Relaxed structures from a DFT study of H2S adsorbed on AlN(10-10), with one OH on each top Al and one H on each top N

They can include metastable forms and reference structures, such as a clean host or a free molecule. Learned potentials proposed many of the starting structures, and made any amorphous part.

A slab (Al48H26N48O12S), relaxed in r2SCAN+rVV10 with the first 66 atoms held:
135
Lattice="10.556 0 0 -4.6852 8.7729 0 0 0 30" pbc="T T F"
H 3.759 1.331 5
H 6.495 2.793 5.001
H -1.322 4.256 5
H 1.415 5.717 5.001
H 4.154 7.18 5
H -3.665 8.642 5.001
O 1.744 0.235 5.521
O 4.482 1.697 5.521
O 7.219 3.159 5.521
O -0.599 4.622 5.521
O 2.139 6.083 5.521
O 4.877 7.546 5.521
H 8.129 1.276 6.295
H 0.311 2.738 6.295
H 3.049 4.2 6.295
H 5.787 5.662 6.295
H -2.032 7.125 6.295
H 0.706 8.587 6.295
Al 1.382 0.71 7.15
N 8.305 0.917 7.241
Al 4.12 2.172 7.15
N 0.487 2.38 7.241
Al 6.857 3.634 7.15
N 3.225 3.842 7.241
Al -0.961 5.096 7.15
N 5.963 5.304 7.241
Al 1.777 6.558 7.15
N -1.856 6.766 7.241
Al 4.515 8.021 7.15
N 0.882 8.228 7.241
Al 6.636 0.75 8.088
N 3.014 0.944 8.072
Al -1.182 2.212 8.088
N 5.751 2.406 8.072
Al 1.556 3.675 8.088
N 8.489 3.868 8.072
Al 4.293 5.137 8.088
N 0.671 5.33 8.072
Al -3.525 6.599 8.088
N 3.409 6.792 8.072
Al -0.787 8.061 8.088
N -4.409 8.254 8.072
N 6.924 0.212 9.869
Al 2.738 1.462 9.861
N -0.894 1.675 9.868
Al 5.475 2.924 9.861
N 1.844 3.137 9.868
Al -2.343 4.386 9.861
N 4.582 4.599 9.869
Al 0.395 5.848 9.861
N -3.237 6.061 9.869
Al 3.133 7.31 9.861
N -0.499 7.523 9.869
Al -4.685 8.772 9.861
Al 5.278 0.001 10.768
N 1.645 0.212 10.762
Al 8.015 1.463 10.768
N 4.383 1.675 10.762
Al 0.197 2.925 10.768
N 7.121 3.137 10.762
Al 2.935 4.387 10.768
N -0.697 4.599 10.762
Al 5.673 5.849 10.768
N 2.041 6.061 10.762
Al -2.145 7.311 10.768
N 4.778 7.523 10.762
Al 1.369 0.731 12.553
N 8.295 0.943 12.553
Al 4.104 2.192 12.552
N 0.477 2.407 12.558
Al 6.844 3.657 12.55
N 3.209 3.866 12.558
Al -0.973 5.119 12.553
N 5.949 5.33 12.554
Al 1.762 6.58 12.553
N -1.866 6.794 12.56
Al 4.502 8.042 12.552
N 0.867 8.253 12.559
N 5.753 2.405 13.446
N -2.065 3.866 13.45
N 3.41 6.79 13.449
Al 6.649 0.732 13.451
N 3.014 0.943 13.457
Al -1.171 2.193 13.454
Al 1.566 3.656 13.464
Al 4.303 5.116 13.454
N 0.671 5.332 13.46
Al 7.04 6.579 13.454
Al -0.776 8.041 13.469
N -4.409 8.255 13.452
Al -0.01 0.021 15.234
N 6.931 0.213 15.23
Al 2.725 1.481 15.237
N -0.893 1.677 15.24
Al 5.466 2.945 15.223
Al 8.201 4.406 15.229
N 4.577 4.597 15.237
Al 0.385 5.87 15.242
N 7.314 6.057 15.235
Al 3.125 7.329 15.229
N 1.839 3.138 15.258
N -0.5 7.526 15.27
N 1.658 0.19 16.085
N 4.401 1.65 16.069
N 7.135 3.109 16.073
N -0.689 4.581 16.084
N 2.058 6.037 16.087
N 4.795 7.495 16.076
Al 8.027 1.439 16.157
Al 0.196 2.905 16.169
Al 2.949 4.363 16.171
Al 5.68 5.821 16.162
Al -2.153 7.284 16.172
Al 0.619 8.759 16.167
H 1.476 0.52 17.041
H 4.219 1.999 17.015
H 6.931 3.452 17.02
H -0.887 4.916 17.035
H 1.87 6.383 17.035
H 4.596 7.837 17.023
O 8.219 0.861 17.783
O 0.319 2.333 17.801
O 3.182 3.808 17.805
O 5.833 5.227 17.785
O -2.063 6.665 17.789
O 0.954 8.305 17.811
H 1.776 8.671 18.173
H 8.926 1.258 18.305
H 3.916 4.225 18.277
H 6.549 5.618 18.3
H 0.945 2.745 18.402
H -1.8 7.261 18.497
H 4.326 0.36 19.048
H 3.159 1.942 18.976
S 3.207 0.795 19.688

A slab (Al48H26N48O12S), relaxed in r2SCAN+rVV10 with the first 66 atoms held:
135
Lattice="10.556 0 0 -4.6852 8.7729 0 0 0 30" pbc="T T F"
H 3.759 1.331 5
H 6.495 2.793 5.001
H -1.322 4.256 5
H 1.415 5.717 5.001
H 4.154 7.18 5
H -3.665 8.642 5.001
O 1.744 0.235 5.521
O 4.482 1.697 5.521
O 7.219 3.159 5.521
O -0.599 4.622 5.521
O 2.139 6.083 5.521
O 4.877 7.546 5.521
H 8.129 1.276 6.295
H 0.311 2.738 6.295
H 3.049 4.2 6.295
H 5.787 5.662 6.295
H -2.032 7.125 6.295
H 0.706 8.587 6.295
Al 1.382 0.71 7.15
N 8.305 0.917 7.241
Al 4.12 2.172 7.15
N 0.487 2.38 7.241
Al 6.857 3.634 7.15
N 3.225 3.842 7.241
Al -0.961 5.096 7.15
N 5.963 5.304 7.241
Al 1.777 6.558 7.15
N -1.856 6.766 7.241
Al 4.515 8.021 7.15
N 0.882 8.228 7.241
Al 6.636 0.75 8.088
N 3.014 0.944 8.072
Al -1.182 2.212 8.088
N 5.751 2.406 8.072
Al 1.556 3.675 8.088
N 8.489 3.868 8.072
Al 4.293 5.137 8.088
N 0.671 5.33 8.072
Al -3.525 6.599 8.088
N 3.409 6.792 8.072
Al -0.787 8.061 8.088
N -4.409 8.254 8.072
N 6.924 0.212 9.869
Al 2.738 1.462 9.861
N -0.894 1.675 9.868
Al 5.475 2.924 9.861
N 1.844 3.137 9.868
Al -2.343 4.386 9.861
N 4.582 4.599 9.869
Al 0.395 5.848 9.861
N -3.237 6.061 9.869
Al 3.133 7.31 9.861
N -0.499 7.523 9.869
Al -4.685 8.772 9.861
Al 5.278 0.001 10.768
N 1.645 0.212 10.762
Al 8.015 1.463 10.768
N 4.383 1.675 10.762
Al 0.197 2.925 10.768
N 7.121 3.137 10.762
Al 2.935 4.387 10.768
N -0.697 4.599 10.762
Al 5.673 5.849 10.768
N 2.041 6.061 10.762
Al -2.145 7.311 10.768
N 4.778 7.523 10.762
Al 1.368 0.731 12.552
N 8.293 0.944 12.558
Al 4.107 2.194 12.553
N 0.474 2.405 12.558
Al 6.844 3.656 12.553
N 3.213 3.868 12.556
Al -0.975 5.117 12.552
N 5.951 5.33 12.558
Al 1.763 6.581 12.551
N -1.868 6.792 12.558
Al 4.501 8.042 12.552
N 0.87 8.255 12.557
N 0.672 5.33 13.45
Al 6.646 0.732 13.457
N 3.015 0.943 13.45
Al -1.171 2.194 13.46
N 5.752 2.406 13.454
Al 1.567 3.656 13.456
N -2.067 3.868 13.453
Al 4.304 5.117 13.457
Al -3.513 6.579 13.46
N 3.409 6.792 13.451
Al -0.776 8.041 13.457
N -4.409 8.254 13.452
Al -0.011 0.021 15.231
N 6.921 0.212 15.243
Al 2.727 1.483 15.229
Al 5.466 2.946 15.237
N 1.845 3.138 15.242
Al -2.352 4.404 15.235
N 4.581 4.6 15.245
Al 0.385 5.869 15.229
Al 3.122 7.332 15.229
N -0.5 7.523 15.245
N -0.895 1.675 15.251
N -3.237 6.06 15.251
N 1.659 0.189 16.074
N 4.397 1.649 16.078
N 7.137 3.111 16.084
N -0.679 4.574 16.072
N 2.056 6.037 16.076
N 4.792 7.5 16.074
Al 8.021 1.438 16.166
Al 0.211 2.903 16.168
Al 2.944 4.365 16.165
Al 5.679 5.828 16.166
Al -2.136 7.291 16.168
Al 0.6 8.75 16.165
H 1.464 0.531 17.022
H 4.197 1.991 17.026
H 6.962 3.448 17.038
H -0.874 4.905 17.023
H 1.854 6.379 17.023
H 4.593 7.842 17.021
O 8.196 0.843 17.789
O 0.45 2.349 17.799
O 3.136 3.801 17.796
O 5.85 5.281 17.803
O -1.942 6.765 17.812
O 0.786 8.184 17.796
H 8.844 1.286 18.346
H 1.187 2.757 18.271
H 3.84 4.205 18.314
H 6.587 5.644 18.306
H -1.2 7.143 18.298
H 1.501 8.576 18.31
S -1.511 4.125 19.469
H -1.424 3.047 20.265
H -2.399 4.726 20.277

A slab (Al48H26N48O12S), relaxed in r2SCAN+rVV10 with the first 66 atoms held:
135
Lattice="10.556 0 0 -4.6852 8.7729 0 0 0 30" pbc="T T F"
H 3.759 1.331 5
H 6.495 2.793 5.001
H -1.322 4.256 5
H 1.415 5.717 5.001
H 4.154 7.18 5
H -3.665 8.642 5.001
O 1.744 0.235 5.521
O 4.482 1.697 5.521
O 7.219 3.159 5.521
O -0.599 4.622 5.521
O 2.139 6.083 5.521
O 4.877 7.546 5.521
H 8.129 1.276 6.295
H 0.311 2.738 6.295
H 3.049 4.2 6.295
H 5.787 5.662 6.295
H -2.032 7.125 6.295
H 0.706 8.587 6.295
Al 1.382 0.71 7.15
N 8.305 0.917 7.241
Al 4.12 2.172 7.15
N 0.487 2.38 7.241
Al 6.857 3.634 7.15
N 3.225 3.842 7.241
Al -0.961 5.096 7.15
N 5.963 5.304 7.241
Al 1.777 6.558 7.15
N -1.856 6.766 7.241
Al 4.515 8.021 7.15
N 0.882 8.228 7.241
Al 6.636 0.75 8.088
N 3.014 0.944 8.072
Al -1.182 2.212 8.088
N 5.751 2.406 8.072
Al 1.556 3.675 8.088
N 8.489 3.868 8.072
Al 4.293 5.137 8.088
N 0.671 5.33 8.072
Al -3.525 6.599 8.088
N 3.409 6.792 8.072
Al -0.787 8.061 8.088
N -4.409 8.254 8.072
N 6.924 0.212 9.869
Al 2.738 1.462 9.861
N -0.894 1.675 9.868
Al 5.475 2.924 9.861
N 1.844 3.137 9.868
Al -2.343 4.386 9.861
N 4.582 4.599 9.869
Al 0.395 5.848 9.861
N -3.237 6.061 9.869
Al 3.133 7.31 9.861
N -0.499 7.523 9.869
Al -4.685 8.772 9.861
Al 5.278 0.001 10.768
N 1.645 0.212 10.762
Al 8.015 1.463 10.768
N 4.383 1.675 10.762
Al 0.197 2.925 10.768
N 7.121 3.137 10.762
Al 2.935 4.387 10.768
N -0.697 4.599 10.762
Al 5.673 5.849 10.768
N 2.041 6.061 10.762
Al -2.145 7.311 10.768
N 4.778 7.523 10.762
Al 1.368 0.731 12.552
N 8.293 0.944 12.558
Al 4.106 2.194 12.551
N 0.474 2.405 12.558
Al 6.844 3.656 12.552
N 3.212 3.868 12.557
Al -0.974 5.118 12.552
N 5.95 5.33 12.558
Al 1.764 6.58 12.552
N -1.869 6.792 12.558
Al 4.501 8.042 12.553
N 0.87 8.254 12.556
N 3.015 0.944 13.45
Al 6.647 0.731 13.458
Al -1.171 2.192 13.46
N 5.752 2.405 13.451
Al 1.566 3.655 13.457
N -2.066 3.867 13.452
Al 4.303 5.118 13.458
N 0.672 5.329 13.45
Al -3.514 6.58 13.46
N 3.41 6.793 13.454
Al -0.776 8.043 13.456
N -4.409 8.254 13.454
Al -0.01 0.019 15.235
N 6.924 0.213 15.245
Al 2.728 1.482 15.229
Al 5.464 2.944 15.23
N 1.842 3.136 15.245
Al -2.354 4.407 15.23
N 4.579 4.598 15.244
Al 0.385 5.869 15.228
Al 3.124 7.332 15.236
N -0.497 7.524 15.241
N -0.894 1.675 15.25
N -3.237 6.062 15.25
N 1.664 0.187 16.072
N 4.398 1.65 16.078
N 7.134 3.113 16.074
N -0.684 4.576 16.074
N 2.055 6.036 16.078
N 4.794 7.497 16.083
Al 8.022 1.442 16.166
Al 0.206 2.905 16.168
Al 2.943 4.364 16.166
Al 5.679 5.824 16.166
Al -2.131 7.288 16.166
Al 0.602 8.751 16.165
H 1.471 0.516 17.024
H 4.196 1.992 17.024
H 6.935 3.457 17.021
H -0.879 4.92 17.021
H 1.854 6.379 17.024
H 4.617 7.834 17.037
O 8.196 0.893 17.803
O 0.396 2.378 17.811
O 3.13 3.798 17.796
O 5.859 5.232 17.79
O -1.894 6.738 17.799
O 0.792 8.183 17.795
H 8.928 1.264 18.307
H 1.141 2.752 18.298
H 3.845 4.19 18.31
H 6.512 5.674 18.341
H -1.155 7.145 18.269
H 1.497 8.584 18.315
S -3.829 8.529 19.476
H -0.014 0.354 20.307
H -3.689 7.467 20.286
